Relaxed crystal structures

Ni3FeS4 (P-43m), relaxed in r2SCAN:
{"group": "P-43m", "cell": {"a": 5.147}, "sites": [["Ni", "3c", 0, 0.5, 0.5], ["Fe", "1b", 0.5, 0.5, 0.5], ["S", "4e", 0.2554, 0.2554, 0.2554]]}

Ta4Mo3Fe (Pmmm), relaxed in r2SCAN:
{"group": "Pmmm", "cell": {"a": 3.198, "b": 4.499, "c": 8.962}, "sites": [["Ta", "1a", 0, 0, 0], ["Ta", "1c", 0, 0, 0.5], ["Ta", "2r", 0, 0.5, 0.2568], ["Mo", "1f", 0.5, 0.5, 0], ["Mo", "2s", 0.5, 0, 0.2557], ["Fe", "1h", 0.5, 0.5, 0.5]]}

Mn4FeGe3 (P-31m), relaxed in r2SCAN:
{"group": "P-31m", "cell": {"a": 7.196, "c": 4.946}, "sites": [["Mn", "2c", "1/3", "2/3", 0], ["Mn", "6k", 0.2422, 0, 0.2501], ["Fe", "2d", "1/3", "2/3", 0.5], ["Ge", "6k", 0.3939, 0, 0.7448]]}

Cr3FeAs4 (P2/m), relaxed in r2SCAN:
{"group": "P2/m", "cell": {"a": 5.51, "b": 3.712, "c": 6.507, "beta": 90.12}, "sites": [["Cr", "1a", 0, 0, 0], ["Cr", "1d", 0.5, 0, 0], ["Cr", "1f", 0, 0.5, 0.5], ["Fe", "1h", 0.5, 0.5, 0.5], ["As", "2m", 0.2541, 0, 0.6685], ["As", "2n", 0.2527, 0.5, 0.1685]]}

Cr3FeAs4 (Pm), no spin, relaxed in r2SCAN:
{"group": "Pm", "cell": {"a": 5.508, "b": 3.3, "c": 6.052, "beta": 90.02}, "sites": [["Cr", "1a", 0, 0, 0], ["Cr", "1a", 0.4928, 0, 0.8871], ["Cr", "1b", 0.0117, 0.5, 0.3751], ["Fe", "1b", 0.5076, 0.5, 0.4939], ["As", "1a", 0.3176, 0, 0.2702], ["As", "1a", 0.7968, 0, 0.6097], ["As", "1b", 0.1957, 0.5, 0.7573], ["As", "1b", 0.6953, 0.5, 0.1148]]}

Ni3FeSe4 (P-43m), relaxed in r2SCAN:
{"group": "P-43m", "cell": {"a": 5.376}, "sites": [["Ni", "3c", 0, 0.5, 0.5], ["Fe", "1b", 0.5, 0.5, 0.5], ["Se", "4e", 0.2481, 0.2481, 0.2481]]}

Mn4FeGa3 (P-31m), relaxed in r2SCAN:
{"group": "P-31m", "cell": {"a": 7.243, "c": 4.987}, "sites": [["Mn", "2c", "1/3", "2/3", 0], ["Mn", "6k", 0.233, 0, 0.2494], ["Fe", "2d", "1/3", "2/3", 0.5], ["Ga", "6k", 0.402, 0, 0.7417]]}
